Relaxed point defects in Rb2MgZn2Sn2S8 (C2)

Each is one defect in a periodic cell, named by the atoms that it adds and removes. Nearby atoms may have rearranged, and its site needn't be the most stable one. Unless it was free, the lattice is the bulk crystal's, which may come from another functional.

One S vacancy (Mg4Rb8S31Sn8Zn8, charge +2), loosely relaxed in r2SCAN:
59
Lattice="10.8078 0 0.0046 5.399 0 10.814 2.6995 -12.7277 5.407" pbc="T T T"
Mg 5.4 -0.078 0.071
S 3.916 -1.367 1.454
S 9.259 -1.421 1.476
Sn 5.385 -2.791 2.737
Sn 10.79 -2.795 2.744
S 4.021 -8.444 3.956
Rb 6.737 -6.277 4.04
Rb 12.113 -6.309 4.049
S 12.254 -1.358 4.02
S 4.014 -4.25 4.084
S 9.435 -4.265 4.098
S 6.845 -1.389 4.062
S 9.352 -8.431 4.181
Sn 4.902 -10.46 4.72
Sn 10.826 -9.888 5.409
Zn 8.11 -2.845 5.428
Zn 13.488 -2.809 5.412
Mg 10.814 -0.021 5.444
Mg 5.414 -0.068 5.503
S 4.082 -11.415 6.717
Rb 3.985 -6.275 6.718
S 9.573 -11.392 6.827
S 12.19 -8.455 6.764
Rb 9.513 -6.275 6.817
S 6.756 -4.288 6.763
S 12.152 -4.22 6.763
S 3.92 -1.396 6.847
S 9.324 -1.376 6.815
Zn 13.522 -9.887 8.044
Sn 5.386 -2.824 8.116
Sn 10.794 -2.768 8.133
Zn 8.566 -10.294 8.525
S 15.016 -8.496 9.217
S 6.77 -11.401 9.358
S 12.171 -11.304 9.386
S 6.806 -1.377 9.446
S 12.26 -1.367 9.442
S 9.503 -8.494 9.507
Rb 12.193 -6.325 9.473
Rb 6.772 -6.248 9.51
S 14.833 -4.257 9.495
S 9.43 -4.214 9.502
Sn 5.424 -9.912 10.73
Zn 8.095 -2.798 10.849
Zn 13.471 -2.849 10.83
Mg 16.035 -0.139 10.821
Sn 10.925 -9.899 10.893
S 6.684 -8.392 12.111
Rb 9.441 -6.286 12.145
S 14.944 -11.288 12.229
S 12.248 -8.403 12.202
Rb 14.854 -6.291 12.161
S 6.745 -4.222 12.168
S 12.128 -4.249 12.173
S 9.495 -11.268 12.329
Zn 7.949 -9.821 13.367
Zn 13.63 -9.799 13.463
S 12.291 -11.342 14.714
S 17.529 -11.287 14.749

One S vacancy (Mg4Rb8S31Sn8Zn8, charge -2), relaxed in r2SCAN:
59
Lattice="10.8078 0 0.0046 5.399 0 10.814 2.6995 -12.7277 5.407" pbc="T T T"
S 9.273 -1.648 1.382
S 3.969 -1.365 1.386
Sn 10.781 -2.943 2.729
Sn 5.378 -2.801 2.721
S 12.28 -1.603 4.045
S 9.503 -8.49 4.074
S 4.027 -8.406 4.058
Rb 6.727 -6.503 4.088
Rb 12.171 -6.389 4.056
S 4.074 -4.3 4.084
S 9.371 -4.333 4.117
S 6.79 -1.366 4.053
Mg 8.126 -12.634 5.414
Zn 8.079 -2.798 5.417
Sn 10.811 -9.907 5.508
Zn 13.535 -2.934 5.472
Sn 5.169 -10.119 5.593
Mg 13.451 -12.634 5.853
S 9.405 -1.282 6.628
Rb 4.11 -6.34 6.733
S 6.747 -8.444 6.753
S 12.145 -8.314 6.792
Rb 9.391 -6.382 6.807
S 12.134 -4.28 6.806
S 6.753 -4.147 6.826
S 3.914 -1.397 6.807
S 9.509 -11.307 6.969
Sn 10.768 -2.706 8.043
S 13.362 -11.739 8.127
Zn 8.089 -9.758 8.132
Zn 13.542 -9.577 8.1
Sn 5.384 -2.706 8.211
S 6.64 -11.303 9.291
S 14.837 -4.299 9.443
S 9.409 -4.151 9.437
S 12.237 -1.402 9.45
S 9.45 -8.476 9.512
S 14.865 -8.316 9.457
Rb 6.801 -6.386 9.458
Rb 12.065 -6.366 9.524
S 6.747 -1.289 9.638
Mg 13.482 -12.597 10.403
Sn 10.993 -10.162 10.718
Mg 8.026 -12.636 10.842
Sn 16.167 -9.906 10.777
Zn 13.417 -2.967 10.765
Zn 8.079 -2.803 10.843
S 14.739 -11.309 12.09
S 6.784 -4.329 12.146
S 6.67 -8.492 12.2
S 12.154 -8.414 12.211
Rb 9.441 -6.517 12.169
Rb 14.806 -6.391 12.206
S 12.073 -4.312 12.173
S 9.349 -11.29 12.307
Zn 13.435 -9.84 13.523
Zn 8.13 -9.846 13.589
S 12.177 -11.271 14.8
S 17.623 -11.313 14.995

One S vacancy (Mg4Rb8S31Sn8Zn8, charge +1, atomic moments summing to 0.7 μB), relaxed in r2SCAN:
59
Lattice="10.8078 0 0.0046 5.399 0 10.814 2.6995 -12.7277 5.407" pbc="T T T"
Mg 10.67 -0.056 0.105
Mg 5.414 -0.032 0.052
S 3.944 -1.368 1.441
S 9.268 -1.442 1.475
Sn 5.394 -2.798 2.731
Sn 10.792 -2.802 2.758
S 4.004 -8.425 3.946
Rb 12.143 -6.327 4.049
S 12.247 -1.376 4.049
Rb 6.705 -6.367 4.051
S 9.431 -4.279 4.1
S 4.023 -4.248 4.084
S 6.843 -1.397 4.068
S 9.402 -8.386 4.16
Sn 10.829 -9.869 5.412
Zn 8.111 -2.854 5.432
Zn 13.493 -2.827 5.421
Mg 5.389 -0.053 5.474
Rb 3.996 -6.349 6.68
S 4.103 -11.403 6.829
S 9.619 -11.401 6.844
S 12.168 -8.44 6.796
Rb 9.515 -6.273 6.81
S 6.751 -4.291 6.762
S 12.158 -4.233 6.775
S 3.925 -1.402 6.843
S 9.329 -1.386 6.818
Zn 13.558 -9.915 8
Sn 5.383 -2.827 8.127
Sn 10.801 -2.77 8.141
Zn 8.581 -10.29 8.514
S 14.986 -8.457 9.229
S 6.767 -11.381 9.325
S 12.174 -11.291 9.402
S 9.494 -8.468 9.489
Rb 12.192 -6.341 9.472
Rb 6.772 -6.245 9.502
S 14.828 -4.277 9.489
S 9.433 -4.217 9.506
S 6.775 -1.39 9.484
S 12.273 -1.392 9.46
Sn 5.416 -9.89 10.698
Zn 13.48 -2.867 10.839
Mg 13.513 -12.724 10.867
Sn 10.922 -9.88 10.88
Zn 8.099 -2.798 10.857
S 6.661 -8.359 12.075
S 14.968 -11.269 12.211
S 12.262 -8.396 12.182
Rb 9.439 -6.316 12.161
Rb 14.851 -6.295 12.167
S 12.132 -4.273 12.184
S 6.752 -4.226 12.181
S 9.433 -11.217 12.257
Zn 7.942 -9.707 13.403
Zn 13.63 -9.804 13.486
S 17.516 -11.267 14.756
S 12.392 -11.237 14.798
Sn 10.087 -10.717 15.308

One S vacancy (Mg4Rb8S31Sn8Zn8, charge -1, atomic moments summing to 0.6 μB), loosely relaxed in r2SCAN:
59
Lattice="10.8078 0 0.0046 5.399 0 10.814 2.6995 -12.7277 5.407" pbc="T T T"
S 9.296 -1.62 1.398
S 3.988 -1.371 1.381
Sn 10.786 -2.956 2.713
Sn 5.401 -2.804 2.712
S 9.5 -8.495 4.038
S 4.058 -8.443 4.014
S 12.35 -1.628 3.976
S 6.816 -1.36 4.029
Rb 6.734 -6.5 4.076
Rb 12.19 -6.381 4.056
S 4.103 -4.303 4.084
S 9.38 -4.337 4.111
Mg 8.13 -12.656 5.394
Zn 8.087 -2.796 5.408
Sn 10.806 -9.903 5.489
Zn 2.751 -2.938 5.467
Sn 5.131 -10.169 5.58
Mg 13.48 -12.541 5.999
S 9.43 -1.294 6.626
S 6.712 -8.481 6.723
Rb 4.115 -6.344 6.72
S 12.141 -8.311 6.78
Rb 9.38 -6.359 6.779
S 12.141 -4.278 6.79
S 6.758 -4.121 6.835
S 3.912 -1.388 6.821
S 9.506 -11.309 6.944
Zn 8.023 -9.811 8.058
Sn 10.789 -2.713 8.051
Zn 13.485 -9.53 8.168
Sn 5.397 -2.678 8.237
S 13.064 -11.667 8.352
S 6.621 -11.326 9.28
Rb 6.778 -6.349 9.43
S 14.839 -4.282 9.441
S 9.41 -4.149 9.431
S 12.259 -1.39 9.435
S 9.407 -8.494 9.474
S 14.885 -8.309 9.467
Rb 12.085 -6.308 9.495
S 6.735 -1.248 9.681
Mg 13.632 -12.722 10.482
Mg 7.998 -12.705 10.792
Sn 10.783 -10.036 10.79
Sn 16.185 -9.907 10.779
Zn 13.444 -2.932 10.768
Zn 8.076 -2.789 10.837
S 14.796 -11.317 12.126
S 12.149 -8.507 12.137
S 6.788 -4.341 12.131
S 6.724 -8.504 12.179
Rb 9.434 -6.418 12.171
Rb 14.831 -6.376 12.195
S 12.107 -4.306 12.164
S 9.362 -11.36 12.289
Zn 13.459 -9.907 13.546
Zn 8.119 -9.852 13.6
S 12.156 -11.292 14.792
S 17.655 -11.321 15.024

One Zn vacancy (Mg4Rb8S32Sn8Zn7, charge -2), relaxed in r2SCAN:
59
Lattice="10.8078 0 0.0046 5.399 0 10.814 2.6995 -12.7277 5.407" pbc="T T T"
S 9.35 -1.419 1.401
S 4.02 -1.297 1.528
Sn 10.757 -2.917 2.704
Sn 5.451 -2.717 2.705
S 4.057 -8.462 4.03
S 9.431 -8.474 4.039
S 4.1 -4.245 4.032
S 12.191 -1.419 3.959
Rb 12.16 -6.388 4.099
Rb 6.728 -6.32 4.064
S 6.929 -1.389 4.115
S 9.359 -4.271 4.165
Zn 2.698 -2.844 5.294
Sn 5.397 -9.929 5.407
Sn 10.801 -9.924 5.41
Mg 10.803 -0.052 5.407
Mg 5.4 -0.019 5.405
Zn 8.102 -2.844 5.522
Rb 9.447 -6.386 6.72
Rb 4.068 -6.319 6.747
S 12.244 -4.271 6.652
S 3.871 -1.387 6.695
S 4.065 -11.337 6.84
S 9.477 -11.322 6.842
S 6.738 -8.462 6.785
S 12.173 -8.475 6.781
S 6.695 -4.243 6.78
S 9.419 -1.418 6.856
Zn 8.093 -9.889 8.107
Zn 13.522 -9.893 8.121
Sn 10.847 -2.917 8.114
Sn 5.347 -2.714 8.108
S 9.607 -4.471 9.325
S 6.781 -1.29 9.278
S 6.708 -11.326 9.365
S 12.131 -11.314 9.386
S 9.422 -8.458 9.442
S 14.876 -8.458 9.442
Rb 12.214 -6.387 9.446
S 14.804 -4.238 9.443
S 12.26 -1.42 9.412
Rb 6.783 -6.141 9.521
Sn 5.419 -9.907 10.82
Sn 10.773 -9.906 10.808
Zn 13.503 -2.839 10.816
Mg 5.41 -0.082 10.787
Mg 10.791 -0.084 10.838
Rb 9.412 -6.14 12.104
S 14.868 -11.313 12.247
S 6.773 -8.462 12.187
S 12.127 -8.461 12.191
Rb 14.788 -6.389 12.184
S 12.197 -4.24 12.185
S 9.487 -11.328 12.263
S 6.585 -4.474 12.3
Zn 8.102 -9.892 13.521
Zn 13.479 -9.895 13.515
S 12.129 -11.34 14.79
S 17.522 -11.323 14.792

One Zn vacancy (Mg4Rb8S32Sn8Zn7, charge -1, atomic moments summing to 0.6 μB), loosely relaxed in r2SCAN:
59
Lattice="10.8078 0 0.0046 5.399 0 10.814 2.6995 -12.7277 5.407" pbc="T T T"
S 3.955 -1.394 1.406
S 9.342 -1.401 1.402
Sn 5.402 -2.758 2.65
Sn 10.775 -2.859 2.705
S 4.046 -8.461 4.036
S 9.441 -8.477 4.045
S 4.061 -4.259 4.034
S 12.22 -1.412 4.003
Rb 12.146 -6.37 4.085
Rb 6.739 -6.344 4.055
S 9.378 -4.263 4.116
S 6.865 -1.413 4.051
Zn 2.7 -2.85 5.339
Sn 5.398 -9.923 5.41
Sn 10.803 -9.935 5.412
Mg 5.398 -0.018 5.408
Mg 10.805 -0.018 5.406
Zn 8.096 -2.836 5.46
Rb 9.459 -6.365 6.738
S 12.222 -4.266 6.698
S 3.929 -1.426 6.749
S 6.749 -8.457 6.781
S 12.161 -8.472 6.778
Rb 4.058 -6.343 6.761
S 6.736 -4.251 6.77
S 9.388 -1.41 6.808
S 4.073 -11.33 6.852
S 9.474 -11.333 6.854
Zn 8.098 -9.884 8.108
Zn 13.51 -9.892 8.114
Sn 10.83 -2.857 8.11
Sn 5.396 -2.756 8.161
S 6.716 -11.326 9.369
S 12.119 -11.317 9.376
S 9.437 -8.46 9.446
S 14.855 -8.455 9.45
Rb 12.178 -6.357 9.445
S 9.509 -4.33 9.38
S 6.843 -1.378 9.389
S 12.266 -1.398 9.409
Rb 6.773 -6.255 9.516
S 14.832 -4.256 9.495
Sn 5.406 -9.907 10.815
Sn 10.79 -9.908 10.818
Zn 13.501 -2.819 10.815
Mg 5.42 -0.06 10.799
Mg 10.781 -0.061 10.828
Rb 9.425 -6.255 12.114
S 12.173 -4.256 12.136
S 6.762 -8.462 12.187
S 12.147 -8.453 12.187
Rb 14.826 -6.358 12.19
S 6.688 -4.332 12.245
S 9.482 -11.332 12.262
S 14.881 -11.316 12.257
Zn 8.098 -9.893 13.521
Zn 13.49 -9.894 13.52
S 12.121 -11.331 14.783
S 17.524 -11.336 14.781

One Sn vacancy (Mg4Rb8S32Sn7Zn8, charge -4), relaxed in r2SCAN:
59
Lattice="10.8078 0 0.0046 5.399 0 10.814 2.6995 -12.7277 5.407" pbc="T T T"
S 9.344 -1.424 1.319
S 4 -1.38 1.361
Sn 5.399 -2.81 2.7
Sn 10.783 -2.757 2.7
S 3.766 -8.159 3.818
S 9.52 -8.479 3.982
S 9.398 -4.26 4.008
S 6.837 -1.39 4.021
Rb 12.089 -6.299 4.079
S 4.067 -4.258 4.082
S 12.249 -1.446 4.084
Rb 6.632 -6.84 4.156
Sn 10.807 -9.912 5.411
Zn 2.726 -2.867 5.428
Zn 8.077 -2.867 5.383
Mg 2.767 -12.556 5.497
Rb 4.161 -6.825 6.663
Rb 9.518 -6.302 6.745
S 6.737 -4.255 6.73
S 9.37 -1.444 6.724
S 12.089 -8.478 6.843
S 12.208 -4.259 6.806
S 3.97 -1.391 6.785
S 9.499 -11.316 6.854
S 7.022 -8.153 7.004
S 4.003 -11.468 7.1
Zn 8.137 -9.736 8.045
Zn 13.447 -10.041 8.074
Sn 5.404 -2.808 8.113
Sn 10.826 -2.756 8.117
S 6.825 -11.312 9.268
S 14.722 -8.485 9.434
S 14.84 -4.302 9.444
S 6.81 -1.375 9.443
S 11.982 -11.351 9.492
Rb 12.159 -6.415 9.471
Rb 6.763 -6.314 9.509
S 9.441 -4.209 9.462
S 12.272 -1.419 9.488
S 9.527 -8.452 9.585
Sn 5.415 -9.913 10.632
Mg 8.103 -12.654 10.811
Mg 13.508 -12.663 10.808
Zn 13.503 -2.903 10.812
Zn 8.101 -2.777 10.811
Sn 10.781 -9.915 10.998
S 6.67 -8.452 12.046
S 15.02 -11.351 12.142
Rb 9.434 -6.318 12.124
S 12.284 -8.491 12.204
Rb 14.847 -6.416 12.168
S 12.168 -4.301 12.185
S 6.761 -4.207 12.163
S 9.374 -11.315 12.363
Zn 13.559 -10.045 13.565
Zn 8.058 -9.741 13.58
S 12.191 -11.462 14.544
S 17.507 -11.323 14.782
Mg 13.444 -12.557 16.129

One Sn vacancy (Mg4Rb8S32Sn7Zn8, charge -3, atomic moments summing to 0.6 μB), relaxed in r2SCAN:
59
Lattice="10.8078 0 0.0046 5.399 0 10.814 2.6995 -12.7277 5.407" pbc="T T T"
S 9.353 -1.406 1.341
S 3.988 -1.394 1.374
Sn 5.411 -2.812 2.706
Sn 10.782 -2.777 2.701
S 3.821 -8.214 3.849
S 9.491 -8.488 4
S 9.408 -4.251 4.042
S 6.845 -1.384 4.025
S 12.25 -1.421 4.048
Rb 6.646 -6.751 4.144
Rb 12.107 -6.331 4.067
S 4.06 -4.254 4.076
Mg 8.054 -12.6 5.36
Sn 10.804 -9.921 5.41
Zn 2.728 -2.851 5.41
Zn 8.077 -2.848 5.406
Mg 2.751 -12.601 5.457
Rb 4.153 -6.754 6.664
S 6.745 -4.252 6.74
S 12.115 -8.488 6.821
Rb 9.505 -6.33 6.755
S 12.203 -4.252 6.777
S 3.962 -1.384 6.784
S 9.369 -1.414 6.768
S 9.5 -11.323 6.864
S 4.05 -11.411 6.993
S 6.981 -8.221 6.953
Zn 13.469 -10.023 8.061
Zn 8.121 -9.757 8.054
Sn 5.393 -2.81 8.109
Sn 10.83 -2.776 8.116
S 6.787 -11.311 9.302
S 14.741 -8.493 9.432
S 6.82 -1.389 9.434
S 12.03 -11.353 9.451
Rb 12.162 -6.406 9.463
Rb 6.759 -6.341 9.487
S 14.831 -4.289 9.452
S 9.445 -4.224 9.463
S 12.259 -1.399 9.473
S 9.519 -8.457 9.553
Sn 5.398 -9.913 10.686
Mg 8.104 -12.664 10.813
Mg 13.507 -12.694 10.807
Zn 13.505 -2.872 10.814
Zn 8.1 -2.798 10.811
Sn 10.795 -9.912 10.945
S 6.674 -8.458 12.077
Rb 9.434 -6.334 12.134
S 14.968 -11.356 12.184
S 12.266 -8.496 12.2
Rb 14.845 -6.405 12.173
S 12.178 -4.288 12.176
S 6.755 -4.224 12.16
S 9.409 -11.311 12.334
Zn 13.538 -10.023 13.569
Zn 8.075 -9.754 13.575
S 12.139 -11.387 14.662
S 17.507 -11.325 14.774

One interstitial S atom (Mg4Rb8S33Sn8Zn8, charge -2), loosely relaxed in r2SCAN:
61
Lattice="10.8078 0 0.0046 5.399 0 10.814 2.6995 -12.7277 5.407" pbc="T T T"
S 4 -1.396 1.293
S 9.366 -1.411 1.375
Sn 5.414 -2.778 2.666
Sn 10.824 -2.762 2.743
S 9.33 -8.427 3.974
Rb 12.156 -6.318 4.038
S 9.466 -4.298 4.021
S 4.021 -4.188 4.048
S 6.92 -1.458 3.996
Rb 6.742 -6.34 4.081
S 12.213 -1.297 4.072
S 4.099 -8.352 4.243
Sn 10.769 -9.888 5.222
Mg 2.727 -12.718 5.432
Zn 8.122 -2.909 5.398
Zn 2.698 -2.743 5.397
Sn 5.325 -9.878 5.653
S 12.021 -8.393 6.633
S 9.534 -11.322 6.672
Rb 9.43 -6.343 6.726
S 12.181 -4.217 6.718
S 9.35 -1.417 6.699
S 6.801 -8.401 6.83
Rb 4.013 -6.267 6.758
S 6.769 -4.306 6.757
S 4.044 -1.365 6.754
S 3.952 -11.326 7.002
Zn 13.242 -9.838 7.986
Zn 8.179 -9.913 8.052
Sn 5.41 -2.825 8.103
Sn 10.789 -2.77 8.067
S 6.892 -11.406 9.117
S 14.621 -8.388 9.186
S 11.94 -11.31 9.324
S 9.459 -8.402 9.377
Rb 12.084 -6.292 9.45
S 9.412 -4.254 9.41
S 6.847 -1.397 9.418
Rb 6.688 -6.562 9.547
S 14.88 -4.297 9.492
S 12.281 -1.529 9.493
Mg 8.184 -12.673 10.676
Sn 10.727 -9.855 10.805
S 14.652 -9.755 10.81
Zn 8.103 -2.843 10.786
Mg 13.521 -12.421 10.881
Zn 13.531 -2.932 10.869
Sn 6.033 -10.696 11.59
Rb 14.902 -6.62 12.071
S 11.959 -8.379 12.249
Rb 9.433 -6.269 12.164
S 12.175 -4.318 12.198
S 6.754 -4.214 12.159
S 9.504 -11.294 12.271
S 6.972 -8.341 12.32
S 14.507 -11.676 12.924
Zn 13.282 -9.878 13.559
Zn 8.298 -9.706 13.611
S 17.697 -11.249 14.774
S 11.871 -11.272 14.923
Mg 13.506 -12.667 16.054

One interstitial S atom (Mg4Rb8S33Sn8Zn8, charge -1, atomic moments summing to 0.7 μB), loosely relaxed in r2SCAN:
61
Lattice="10.8078 0 0.0046 5.399 0 10.814 2.6995 -12.7277 5.407" pbc="T T T"
S 3.97 -1.397 1.363
S 9.361 -1.407 1.378
Sn 5.418 -2.799 2.683
Sn 10.815 -2.781 2.725
S 9.333 -8.457 3.958
Rb 12.142 -6.321 4.047
S 9.459 -4.29 4.035
S 6.931 -1.447 3.978
S 12.224 -1.323 4.037
Rb 6.749 -6.347 4.087
S 4.024 -4.211 4.053
S 4.103 -8.39 4.22
Sn 10.729 -9.903 5.265
Mg 2.715 -12.723 5.427
Zn 8.14 -2.874 5.401
Zn 13.494 -2.767 5.391
Mg 5.525 -0.029 5.351
Sn 5.372 -9.905 5.589
S 12.004 -8.404 6.633
Rb 9.413 -6.345 6.737
Rb 4.019 -6.23 6.71
S 12.163 -4.211 6.723
S 9.362 -1.381 6.721
S 9.5 -11.33 6.755
S 6.77 -4.265 6.756
S 4.019 -1.384 6.763
S 6.802 -8.457 6.855
S 3.991 -11.326 6.964
Zn 13.27 -9.839 7.939
Zn 8.155 -9.923 8.125
Sn 5.414 -2.806 8.124
Sn 10.784 -2.764 8.082
S 14.612 -8.285 9.092
S 6.858 -11.43 9.288
S 11.983 -11.298 9.323
S 9.43 -8.423 9.423
Rb 12.047 -6.279 9.443
S 9.397 -4.232 9.428
S 6.857 -1.375 9.419
Rb 6.691 -6.494 9.526
S 14.862 -4.277 9.472
S 12.261 -1.486 9.493
S 14.642 -9.604 10.702
Mg 13.533 -12.499 10.831
Sn 10.738 -9.877 10.816
Zn 8.093 -2.827 10.808
Zn 13.523 -2.905 10.853
Sn 5.937 -10.525 11.502
Rb 14.869 -6.547 12.073
Rb 9.443 -6.285 12.171
S 12.174 -4.309 12.183
S 6.75 -4.234 12.15
S 9.51 -11.319 12.292
S 6.959 -8.386 12.327
S 11.982 -8.423 12.263
S 14.692 -11.655 12.772
Zn 13.351 -9.926 13.526
Zn 8.285 -9.776 13.64
S 17.63 -11.274 14.776
S 11.961 -11.32 14.885
Mg 13.49 -12.72 16.161

One interstitial Rb atom (Mg4Rb9S32Sn8Zn8, charge +1), relaxed in r2SCAN:
61
Lattice="10.8078 0 0.0046 5.399 0 10.814 2.6995 -12.7277 5.407" pbc="T T T"
S 3.97 -1.421 1.389
S 9.85 -1.386 1.527
Sn 5.158 -3.008 2.84
Sn 11.071 -2.725 3.117
S 6.69 -1.449 3.833
S 9.497 -4.283 3.995
S 9.389 -8.48 4.075
S 3.849 -8.433 4.093
Rb 12.042 -6.443 4.129
Rb 6.654 -6.599 4.151
S 3.708 -4.234 4.285
S 12.347 -1.2 4.38
Zn 7.974 -2.912 5.083
Mg 2.826 -12.527 5.399
Sn 10.734 -9.956 5.427
Sn 5.282 -9.795 5.463
Zn 13.447 -2.755 5.726
S 6.789 -4.364 6.522
S 8.947 -1.441 6.536
S 9.38 -11.418 6.791
S 12.072 -8.515 6.82
S 6.725 -8.44 6.826
Rb 3.938 -6.384 6.792
Rb 9.439 -6.404 6.756
S 12.053 -4.187 6.912
S 4.025 -1.291 6.904
S 4.1 -11.254 6.951
Sn 5.558 -2.835 7.824
Sn 10.435 -2.71 7.93
Zn 8.058 -9.93 8.092
Zn 13.421 -9.881 8.186
S 11.579 -0.802 8.691
S 6.634 -11.302 9.341
S 12.086 -11.375 9.422
S 9.4 -8.508 9.416
S 14.759 -8.383 9.433
Rb 6.774 -6.445 9.441
S 9.395 -4.288 9.448
S 15.107 -4.244 9.37
Rb 12.074 -6.339 9.539
S 6.826 -1.523 9.485
Mg 8.064 -12.699 10.714
Sn 10.741 -9.939 10.812
Sn 16.14 -9.837 10.762
Zn 8.305 -2.868 10.841
Rb 12.851 -2.423 10.833
Zn 16.21 -2.926 10.888
Mg 13.374 -12.653 11.096
S 9.365 -11.315 12.241
S 12.07 -8.46 12.166
S 6.662 -8.43 12.191
Rb 9.263 -6.555 12.197
Rb 14.745 -6.351 12.183
S 14.886 -11.185 12.282
S 6.815 -4.181 12.273
S 11.765 -4.687 12.529
Zn 7.983 -9.887 13.506
Zn 13.419 -9.837 13.518
S 11.869 -11.172 14.731
S 17.46 -11.377 14.796
Mg 13.238 -12.575 16.086

One interstitial Mg atom (Mg5Rb8S32Sn8Zn8, charge +2), relaxed in r2SCAN:
61
Lattice="10.8078 0 0.0046 5.399 0 10.814 2.6995 -12.7277 5.407" pbc="T T T"
Mg 0.108 -0.041 0.066
S 3.933 -1.401 1.397
S 9.381 -1.378 1.384
Sn 5.419 -2.812 2.669
Sn 10.822 -2.836 2.671
S 6.906 -1.401 3.938
S 4.049 -8.457 4.004
S 9.468 -8.503 3.989
Rb 6.768 -6.351 4.017
Rb 12.173 -6.369 4.019
S 4.056 -4.258 4.037
S 9.465 -4.269 4.047
S 12.266 -1.377 3.954
Zn 2.652 -2.867 5.28
Zn 8.116 -2.839 5.348
Mg 10.728 -0.04 5.265
Sn 5.405 -9.894 5.383
Mg 8.013 -12.676 5.455
Sn 10.767 -9.876 5.456
S 6.791 -8.457 6.729
S 12.189 -8.45 6.733
Rb 9.465 -6.36 6.723
Rb 4.075 -6.348 6.718
S 6.783 -4.246 6.706
S 12.199 -4.218 6.724
S 4.071 -1.426 6.663
S 9.33 -1.36 6.753
S 9.502 -11.356 6.852
S 4.135 -11.308 6.865
Sn 10.734 -2.833 8.016
Zn 8.116 -9.869 8.071
Zn 13.519 -9.879 8.072
Sn 5.501 -2.833 8.137
S 6.728 -11.357 9.295
S 12.096 -11.308 9.281
S 9.439 -8.455 9.416
S 14.851 -8.452 9.413
Rb 6.769 -6.36 9.427
Rb 12.16 -6.349 9.43
S 9.447 -4.246 9.444
S 14.839 -4.218 9.429
S 6.909 -1.36 9.395
S 12.166 -1.426 9.483
Mg 8.223 -12.675 10.69
Sn 5.465 -9.876 10.689
Sn 10.824 -9.895 10.76
Zn 8.119 -2.839 10.808
Zn 13.581 -2.866 10.87
S 14.807 -11.29 12.129
S 12.181 -8.459 12.139
Rb 14.868 -6.372 12.134
Rb 9.465 -6.35 12.131
S 6.765 -4.27 12.102
S 12.177 -4.258 12.111
S 9.543 -11.342 12.223
S 6.765 -8.504 12.158
Zn 8.209 -9.856 13.413
Mg 16.221 -12.719 13.482
Zn 13.421 -9.853 13.545
S 12.089 -11.342 14.738
S 17.631 -11.29 14.838

One interstitial Zn atom (Mg4Rb8S32Sn8Zn9, charge +2), relaxed in r2SCAN:
61
Lattice="10.8078 0 0.0046 5.399 0 10.814 2.6995 -12.7277 5.407" pbc="T T T"
S 9.372 -1.394 1.327
S 3.882 -1.376 1.37
Sn 5.301 -2.833 2.632
Zn 8.076 -0.002 2.69
Sn 10.832 -2.832 2.759
S 4.001 -8.477 4.041
Rb 6.712 -6.375 4.045
Rb 12.127 -6.371 4.047
S 9.38 -4.232 4.046
S 12.259 -1.374 4.01
S 9.4 -8.492 4.053
S 4.014 -4.25 4.057
S 6.771 -1.393 4.051
Sn 10.83 -9.911 5.331
Sn 5.38 -9.92 5.389
Zn 13.478 -2.848 5.417
Zn 8.13 -2.87 5.48
Mg 10.842 -0.063 5.482
S 6.72 -4.257 6.72
S 12.124 -4.275 6.72
S 4.086 -11.359 6.845
S 9.403 -11.351 6.795
S 6.746 -8.485 6.762
S 12.124 -8.516 6.78
Rb 4.019 -6.367 6.752
Rb 9.417 -6.38 6.752
S 3.893 -1.405 6.804
S 9.319 -1.389 6.82
Zn 13.552 -9.877 8.036
Sn 5.362 -2.813 8.096
Sn 10.767 -2.843 8.102
Zn 7.989 -9.877 8.167
S 6.645 -11.36 9.351
S 12.139 -11.348 9.411
S 9.417 -8.514 9.42
S 14.794 -8.488 9.444
Rb 6.711 -6.365 9.447
S 6.836 -1.406 9.385
S 12.22 -1.39 9.382
Rb 12.122 -6.381 9.453
S 9.41 -4.278 9.478
S 14.815 -4.258 9.478
Zn 13.405 -2.873 10.723
Mg 10.7 -0.062 10.722
Sn 16.164 -9.92 10.816
Zn 8.056 -2.851 10.776
Mg 7.988 -12.689 10.865
Sn 10.707 -9.913 10.87
S 6.708 -4.244 12.136
S 6.737 -8.481 12.162
S 12.145 -8.503 12.152
Rb 9.414 -6.379 12.153
Rb 14.827 -6.375 12.16
S 12.149 -4.233 12.154
S 9.456 -11.379 12.289
S 14.877 -11.336 12.282
Zn 8.074 -9.886 13.507
Zn 13.471 -9.918 13.515
S 17.484 -11.372 14.725
S 12.058 -11.339 14.735
Mg 8.146 -12.685 16.139
